Relaxed structures from a DFT study of N(CH3)2 adsorbed on Si-terminated tetragonal MoSi2(112) precovered with 14.5 Si per nm²

They can include metastable forms and reference structures, such as a clean host or a free molecule. Learned potentials proposed many of the starting structures, and made any amorphous part.

A slab (C2H6Mo32NSi104), relaxed in rev-vdW-DF2 with the first 64 atoms held:
145
Lattice="12.8556 0 0 -0.0108 12.8556 0 0 0 27.5" pbc="T T F"
Si 0.033 0.033 6
Si 6.461 0.033 6
Si 3.244 3.247 6
Si 9.672 3.247 6
Si 0.028 6.461 6
Si 6.456 6.461 6
Si 3.239 9.675 6
Si 9.667 9.675 6
Si 4.03 0.817 6.673
Si 10.458 0.817 6.673
Si 0.814 4.031 6.673
Si 7.242 4.031 6.673
Si 4.025 7.245 6.673
Si 10.453 7.245 6.673
Si 0.808 10.459 6.673
Si 7.236 10.459 6.673
Mo 1.63 1.631 7.321
Mo 8.058 1.631 7.321
Mo 4.841 4.845 7.321
Mo 11.269 4.845 7.321
Mo 1.624 8.059 7.321
Mo 8.052 8.059 7.321
Mo 4.836 11.273 7.321
Mo 11.263 11.273 7.321
Si 5.657 2.445 7.968
Si 12.085 2.445 7.968
Si 2.44 5.659 7.968
Si 8.868 5.659 7.968
Si 5.652 8.873 7.968
Si 12.079 8.873 7.968
Si 2.435 12.087 7.968
Si 8.863 12.087 7.968
Si 0.015 0.015 8.641
Si 6.443 0.015 8.641
Si 3.226 3.229 8.641
Si 9.654 3.229 8.641
Si 0.01 6.443 8.641
Si 6.438 6.443 8.641
Si 3.221 9.657 8.641
Si 9.649 9.657 8.641
Mo 4.042 0.829 9.289
Mo 10.47 0.829 9.289
Mo 0.826 4.043 9.289
Mo 7.253 4.043 9.289
Mo 4.037 7.257 9.289
Mo 10.465 7.257 9.289
Mo 0.82 10.471 9.289
Mo 7.248 10.471 9.289
Si 1.642 1.643 9.937
Si 8.069 1.643 9.937
Si 4.853 4.857 9.937
Si 11.281 4.857 9.937
Si 1.636 8.071 9.937
Si 8.064 8.071 9.937
Si 4.847 11.285 9.937
Si 11.275 11.285 9.937
Si 5.639 2.427 10.609
Si 12.066 2.427 10.609
Si 2.422 5.641 10.609
Si 8.85 5.641 10.609
Si 5.633 8.855 10.609
Si 12.061 8.855 10.609
Si 2.417 12.069 10.609
Si 8.845 12.069 10.609
Mo 6.451 6.432 11.248
Mo 0.025 0.02 11.33
Mo 6.445 0.015 11.283
Mo 3.237 3.237 11.297
Mo 9.652 3.241 11.27
Mo 0.027 6.462 11.28
Mo 3.24 9.674 11.293
Mo 9.66 9.656 11.343
Si 7.273 4.031 11.829
Si 4.015 0.832 11.902
Si 10.456 0.853 11.894
Si 4.053 7.268 11.91
Si 10.465 7.279 11.915
Si 7.253 10.441 11.866
Si 0.844 10.456 11.925
Si 0.854 4.029 11.982
Si 8.033 1.631 12.523
Si 4.795 4.839 12.514
Si 1.657 8.038 12.493
Si 8.006 7.991 12.528
Si 1.66 1.638 12.592
Si 11.233 4.832 12.625
Si 4.853 11.202 12.624
Si 11.262 11.235 12.592
Mo 5.627 2.39 13.211
Mo 12.027 2.405 13.248
Mo 2.475 5.663 13.225
Mo 8.845 5.662 13.238
Mo 5.693 8.784 13.217
Mo 2.422 12.041 13.242
Mo 8.8 12.106 13.212
Mo 12.134 8.852 13.326
Si 6.508 0.024 13.815
Si 9.509 3.274 13.822
Si 0.086 6.271 13.799
Si 0.106 0.056 13.912
Si 3.261 3.409 14.048
Si 3.287 9.766 14.04
Si 9.616 9.82 13.983
Si 6.663 4.713 14.134
Si 4.566 6.753 14.39
Si 4.27 0.485 14.524
Si 10.627 0.475 14.496
Si 10.746 6.872 14.478
Si 7.183 10.378 14.483
Si 0.795 10.55 14.729
Si 7.347 7.286 14.816
Si 1.451 8.273 14.869
Si 1.415 2.112 15.038
Si 7.448 2.404 15.029
Si 12.85 3.939 15.137
Si 8.307 0.282 15.682
Si 4.751 9.067 15.744
Si 11.25 9.789 15.698
Si 4.923 2.827 15.796
Si 10.855 2.848 15.802
Si 2.21 6.259 15.781
Si 2.234 0.003 15.858
Si 9.326 4.857 15.852
Si 8.606 8.838 16.115
Si 6.023 5.836 16.229
Si 11.907 12.021 16.264
Si 6.131 12.319 16.335
Si 10.897 6.478 16.79
Si 7.261 3.942 16.946
Si 0.227 5.482 16.925
Si 6.599 10.101 16.86
Si 4.281 0.822 17.01
Si 10.302 0.831 17.015
Si 4.138 7.075 16.959
Si 1.085 11.124 17.094
Si 10.411 8.654 17.685
H 2.58 4.303 17.918
H 1.641 2.915 18.532
N 0.587 4.764 18.453
C 1.815 4.004 18.651
H 11.529 5.092 19.28
H 12.099 3.402 19.389
C 12.416 4.463 19.442
H 2.217 4.179 19.663
H 12.799 4.656 20.458

A slab (Mo32Si104), relaxed in rev-vdW-DF2 with the first 64 atoms held:
136
Lattice="12.8556 0 0 -0.0108 12.8556 0 0 0 27.5" pbc="T T F"
Si 0.033 0.033 6
Si 6.461 0.033 6
Si 3.244 3.247 6
Si 9.672 3.247 6
Si 0.028 6.461 6
Si 6.456 6.461 6
Si 3.239 9.675 6
Si 9.667 9.675 6
Si 4.03 0.817 6.673
Si 10.458 0.817 6.673
Si 0.814 4.031 6.673
Si 7.242 4.031 6.673
Si 4.025 7.245 6.673
Si 10.453 7.245 6.673
Si 0.808 10.459 6.673
Si 7.236 10.459 6.673
Mo 1.63 1.631 7.321
Mo 8.058 1.631 7.321
Mo 4.841 4.845 7.321
Mo 11.269 4.845 7.321
Mo 1.624 8.059 7.321
Mo 8.052 8.059 7.321
Mo 4.836 11.273 7.321
Mo 11.263 11.273 7.321
Si 5.657 2.445 7.968
Si 12.085 2.445 7.968
Si 2.44 5.659 7.968
Si 8.868 5.659 7.968
Si 5.652 8.873 7.968
Si 12.079 8.873 7.968
Si 2.435 12.087 7.968
Si 8.863 12.087 7.968
Si 0.015 0.015 8.641
Si 6.443 0.015 8.641
Si 3.226 3.229 8.641
Si 9.654 3.229 8.641
Si 0.01 6.443 8.641
Si 6.438 6.443 8.641
Si 3.221 9.657 8.641
Si 9.649 9.657 8.641
Mo 4.042 0.829 9.289
Mo 10.47 0.829 9.289
Mo 0.826 4.043 9.289
Mo 7.253 4.043 9.289
Mo 4.037 7.257 9.289
Mo 10.465 7.257 9.289
Mo 0.82 10.471 9.289
Mo 7.248 10.471 9.289
Si 1.642 1.643 9.937
Si 8.069 1.643 9.937
Si 4.853 4.857 9.937
Si 11.281 4.857 9.937
Si 1.636 8.071 9.937
Si 8.064 8.071 9.937
Si 4.847 11.285 9.937
Si 11.275 11.285 9.937
Si 5.639 2.427 10.609
Si 12.066 2.427 10.609
Si 2.422 5.641 10.609
Si 8.85 5.641 10.609
Si 5.633 8.855 10.609
Si 12.061 8.855 10.609
Si 2.417 12.069 10.609
Si 8.845 12.069 10.609
Mo 6.448 6.434 11.243
Mo 0.028 0.022 11.322
Mo 6.443 0.013 11.288
Mo 3.233 3.241 11.298
Mo 9.665 3.246 11.277
Mo 0.028 6.452 11.284
Mo 3.233 9.669 11.299
Mo 9.652 9.665 11.334
Si 7.275 4.042 11.843
Si 4.027 0.833 11.907
Si 10.455 0.851 11.887
Si 0.841 4.028 11.921
Si 4.055 7.261 11.91
Si 10.458 7.281 11.92
Si 7.244 10.447 11.869
Si 0.839 10.461 11.921
Si 8.043 1.642 12.539
Si 4.788 4.846 12.543
Si 1.643 8.034 12.476
Si 7.987 7.995 12.526
Si 1.663 1.617 12.553
Si 11.245 4.818 12.612
Si 4.842 11.214 12.63
Si 11.248 11.257 12.578
Mo 5.661 2.393 13.207
Mo 5.661 8.78 13.222
Mo 8.801 12.114 13.211
Mo 12.075 2.397 13.267
Mo 2.405 5.65 13.258
Mo 8.86 5.679 13.255
Mo 12.131 8.892 13.298
Mo 2.417 12.047 13.262
Si 6.508 0.031 13.837
Si 12.753 6.452 13.807
Si 0.058 0.002 13.9
Si 9.573 3.265 13.859
Si 3.226 3.361 14.029
Si 3.3 9.746 14.038
Si 9.576 9.822 13.971
Si 6.697 4.666 14.182
Si 4.511 6.749 14.419
Si 4.27 0.517 14.531
Si 10.609 0.524 14.511
Si 7.135 10.407 14.482
Si 0.459 4.255 14.62
Si 10.497 7.173 14.635
Si 0.821 10.512 14.74
Si 7.243 7.237 14.782
Si 1.477 8.142 14.87
Si 1.351 2.025 14.991
Si 7.464 2.388 15.065
Si 11.251 9.915 15.598
Si 8.326 0.269 15.712
Si 11.17 2.886 15.731
Si 4.862 2.885 15.759
Si 9.472 4.798 15.793
Si 4.75 9.072 15.787
Si 2.195 6.114 15.886
Si 2.261 12.838 15.899
Si 8.577 8.776 16.005
Si 6.004 5.758 16.248
Si 11.962 12.073 16.318
Si 6.122 12.33 16.344
Si 11.443 5.936 16.548
Si 7.416 3.973 16.927
Si 6.625 10.109 16.882
Si 4.277 0.874 17.003
Si 10.37 0.908 16.976
Si 0.523 4.584 16.993
Si 4.142 7.032 16.955
Si 10.593 8.107 17.023
Si 1.124 11.092 17.097
